Relaxed surfaces of PbAsClO3 (R-3)

Miller indices refer to the conventional cell with roughly a = 4.8 Å, c = 29.6 Å. A slab's termination, or an adsorbate's site, needn't be the most stable one. Unless it was free, the lattice is the bulk crystal's, which may come from another functional.

A (0001) slab (4 As, 4 Cl, 12 O and 4 Pb atoms), relaxed in r2SCAN+rVV10:
24
Lattice="4.8021 0 0 -2.4011 4.1588 0 0 0 32.0728" pbc="T T F"
Cl 0 0 7.104
Pb 0 2.773 8.269
O 1.51 0.174 10.029
O 3.896 1.221 10.029
O 1.797 2.764 10.029
As 0 0 11.041
As 2.401 1.386 11.069
O 3.31 0.171 12.083
O 0.894 1.207 12.083
O 2.999 2.781 12.083
Pb 0 2.773 13.847
Cl 2.401 1.386 14.969
Cl 0 2.773 17.103
Pb 2.401 1.386 18.226
O -0.598 1.377 19.99
O 1.507 2.952 19.99
O -0.909 3.988 19.99
As 0 0 21.032
As 0 2.773 21.004
O 0.604 1.395 22.044
O -1.495 2.938 22.044
O 0.891 3.985 22.044
Pb 2.401 1.386 23.803
Cl 0 0 24.968

A (0001) slab (6 As, 6 Cl, 18 O and 6 Pb atoms), relaxed in r2SCAN+rVV10 with the first 12 atoms held:
36
Lattice="4.8021 0 0 -2.4011 4.1588 0 0 0 41.9556" pbc="T T F"
Cl 0 2.773 17.093
Pb 2.401 1.386 18.2
O -0.595 1.378 19.961
O 1.505 2.955 19.961
O -0.911 3.985 19.961
As 0 0 20.991
As 0 2.773 20.965
O 0.595 1.395 21.995
O -1.491 2.946 21.995
O 0.896 3.976 21.995
Pb 2.401 1.386 23.756
Cl 0 0 24.863
Cl 0 0 7.096
Pb 0 2.773 8.259
O 1.511 0.174 10.02
O 3.896 1.222 10.02
O 1.796 2.763 10.02
As 0 0 11.032
As 2.401 1.386 11.06
O 3.31 0.17 12.074
O 0.893 1.207 12.074
O 3 2.781 12.074
Pb 0 2.773 13.837
Cl 2.401 1.386 14.954
Cl 2.401 1.386 27.002
Pb 0 0 28.118
O -0.893 1.565 29.882
O 1.492 2.602 29.882
O -0.599 4.15 29.882
As 2.401 1.386 30.896
As 0 2.773 30.924
O 3.006 0.009 31.936
O 0.906 1.551 31.936
O 3.291 2.599 31.936
Pb 0 0 33.697
Cl 0 2.773 34.86
